Relaxed structures: P-31m CdAs2O6(10-10) on Fm-3m Rb2TeCl6(100)

2 cells of CdAs2O6(10-10) on 1 of Rb2TeCl6(100), with [1-21-3] along [011]; the film is strained by +4.7% and +4.0% in the plane and −2.4% along its normal. The learned potential PET-MAD placed the film on the substrate, for up to three pairs of terminations. DFT then relaxed up to 6 Å on each side of the interface, with the rest of the substrate held and the rest of the film rigid, and the same atoms of each slab alone.

The interface (20 As, 10 Cd, 24 Cl, 60 O, 8 Rb and 4 Te atoms), relaxed in r2SCAN+rVV10:
126
Lattice="7.1728 0 0 0 7.1728 0 0 0 57.6" pbc="T T F"
Cl 3.582 3.591 6.969
Rb 3.583 0.004 7.568
Te 3.588 3.587 9.565
Cl 1.797 1.772 9.665
Cl 5.373 1.769 9.665
Cl 1.802 5.398 9.669
Cl 5.374 5.399 9.666
Rb 0.004 3.582 12.148
Cl 3.589 3.584 12.102
Cl 0 7.171 12.187
Rb 3.587 7.17 12.235
Te 0 0 14.739
Cl 1.796 1.796 14.739
Cl 5.376 1.796 14.739
Cl 1.796 5.376 14.739
Cl 5.376 5.376 14.739
Cl 0 0 17.279
Rb 3.586 0 17.275
Rb 0 3.586 17.275
Cl 3.586 3.586 17.27
Cl 1.79 1.79 19.811
Cl 5.383 1.79 19.811
Te 3.586 3.586 19.811
Cl 1.79 5.383 19.811
Cl 5.383 5.383 19.811
Cl 3.583 3.585 22.342
Rb 7.165 3.582 22.399
Cl 7.16 7.166 22.424
Rb 3.575 7.168 22.479
Cl 1.765 1.807 24.885
Cl 5.379 1.804 24.879
Cl 1.765 5.354 24.882
Cl 5.379 5.356 24.889
Te 7.16 7.166 24.968
Rb 7.147 3.574 27.166
Cl 7.162 7.167 27.527
O 5.554 2.436 29.324
O 1.561 4.686 29.323
O 1.993 0.282 30.244
O 5.124 6.839 30.242
As 5.351 1.297 30.441
As 1.766 5.824 30.441
O 4.19 1.933 31.727
O 2.924 5.183 31.726
O 6.557 1.439 31.801
O 0.558 5.68 31.8
Cd 1.773 1.716 31.878
Cd 5.341 5.405 31.877
As 5.344 1.773 33.151
O 1.375 3.508 33.243
O 5.743 3.611 33.239
As 1.769 5.348 33.15
O 2.141 0.011 33.338
O 4.979 7.107 33.343
O 6.742 1.742 34.343
O 3.938 1.833 34.326
O 3.179 5.287 34.322
O 0.374 5.38 34.344
As 7.145 3.56 34.477
As 3.559 7.146 34.49
Cd 3.55 3.576 35.846
Cd 7.136 7.162 35.846
O 2.389 0.273 35.852
O 1.121 3.262 35.867
O 5.975 3.86 35.852
O 4.707 6.848 35.867
As 3.545 0.012 37.258
As 7.131 3.598 37.258
O 6.741 1.738 37.368
O 3.967 1.863 37.361
O 3.154 5.324 37.368
O 0.381 5.449 37.361
O 2.169 0.049 38.431
O 1.364 3.51 38.421
O 5.755 3.635 38.431
O 4.951 7.096 38.421
As 5.343 1.792 38.565
As 1.757 5.379 38.565
Cd 1.757 1.782 39.94
O 4.182 2.067 39.946
Cd 5.343 5.369 39.94
O 0.596 5.653 39.946
O 6.501 1.469 39.961
O 2.914 5.055 39.961
As 5.338 1.805 41.351
As 1.751 5.391 41.351
O 2.174 0.07 41.454
O 1.361 3.531 41.462
O 5.761 3.656 41.454
O 4.947 7.117 41.462
O 6.744 1.717 42.515
O 3.962 1.842 42.524
O 3.158 5.303 42.515
O 0.376 5.428 42.524
As 7.136 3.585 42.658
As 3.55 7.172 42.658
O 2.389 0.273 44.039
Cd 3.55 3.576 44.033
O 5.975 3.86 44.039
Cd 7.136 7.162 44.033
O 1.121 3.262 44.054
O 4.707 6.848 44.054
As 7.121 3.572 45.433
As 3.535 7.159 45.433
O 3.941 1.824 45.518
O 0.354 5.41 45.518
O 6.728 1.731 45.6
O 3.142 5.317 45.6
O 2.094 0.077 46.544
O 5.68 3.664 46.544
O 1.309 3.565 46.686
O 4.896 7.151 46.686
As 5.286 1.835 46.755
As 1.7 5.422 46.755
Cd 1.652 1.776 48.034
Cd 5.238 5.362 48.034
O 4.045 2.206 48.063
O 0.459 5.793 48.063
O 6.412 1.699 48.188
O 2.826 5.285 48.188
As 5.222 2.334 49.463
As 1.636 5.92 49.463
O 1.879 0.374 49.648
O 5.465 3.96 49.648
O 5.032 1.241 50.614
O 1.445 4.827 50.614

The strained slab of P-31m CdAs2O6(10-10) alone (20 As, 10 Cd and 60 O atoms), relaxed in r2SCAN+rVV10:
90
Lattice="7.1728 0 0 0 7.1728 0 0 0 34.56" pbc="T T F"
O 5.012 1.214 6.636
O 1.465 4.8 6.629
O 1.902 0.358 7.592
O 5.492 3.941 7.59
As 5.234 2.313 7.777
As 1.655 5.901 7.775
O 6.425 1.677 9.052
O 2.841 5.266 9.054
Cd 1.671 1.764 9.209
O 4.06 2.197 9.184
Cd 5.258 5.348 9.205
O 0.476 5.78 9.179
As 5.302 1.823 10.485
As 1.716 5.41 10.484
O 1.334 3.555 10.569
O 4.92 7.14 10.569
O 2.106 0.062 10.698
O 5.693 3.648 10.697
O 6.746 1.725 11.639
O 3.159 5.312 11.64
O 3.951 1.813 11.719
O 0.363 5.4 11.718
As 7.133 3.566 11.813
As 3.546 7.152 11.813
O 2.387 0.271 13.189
O 1.119 3.259 13.203
Cd 3.548 3.573 13.183
O 5.973 3.857 13.189
O 4.705 6.846 13.203
Cd 7.134 7.159 13.183
As 3.543 0.009 14.594
As 7.129 3.596 14.594
O 6.739 1.735 14.705
O 3.965 1.86 14.697
O 3.152 5.322 14.705
O 0.379 5.447 14.697
O 2.167 0.046 15.767
O 1.362 3.508 15.758
O 5.753 3.632 15.767
O 4.949 7.094 15.758
As 5.341 1.79 15.901
As 1.755 5.376 15.901
O 6.499 1.466 17.297
Cd 1.755 1.78 17.276
O 4.18 2.064 17.282
O 2.912 5.053 17.297
Cd 5.341 5.366 17.276
O 0.594 5.651 17.282
As 5.336 1.802 18.687
As 1.749 5.389 18.687
O 2.172 0.067 18.791
O 1.359 3.529 18.798
O 5.758 3.653 18.791
O 4.946 7.115 18.798
O 6.742 1.714 19.851
O 3.96 1.839 19.861
O 3.155 5.301 19.851
O 0.374 5.426 19.861
As 7.134 3.583 19.994
As 3.548 7.169 19.994
O 2.387 0.271 21.375
O 1.119 3.259 21.39
Cd 3.548 3.573 21.37
O 5.973 3.857 21.375
O 4.705 6.846 21.39
Cd 7.134 7.16 21.37
As 7.119 3.57 22.77
As 3.533 7.156 22.77
O 6.726 1.729 22.937
O 3.938 1.821 22.854
O 3.14 5.315 22.937
O 0.352 5.408 22.854
O 2.092 0.075 23.881
O 5.678 3.661 23.881
O 1.307 3.562 24.022
O 4.894 7.149 24.022
As 5.284 1.833 24.091
As 1.698 5.419 24.091
Cd 1.65 1.773 25.37
O 4.043 2.204 25.4
Cd 5.236 5.359 25.37
O 0.457 5.79 25.4
O 6.41 1.696 25.525
O 2.824 5.283 25.525
As 5.22 2.332 26.799
As 1.634 5.918 26.799
O 1.877 0.372 26.984
O 5.463 3.958 26.984
O 5.03 1.238 27.95
O 1.443 4.825 27.95
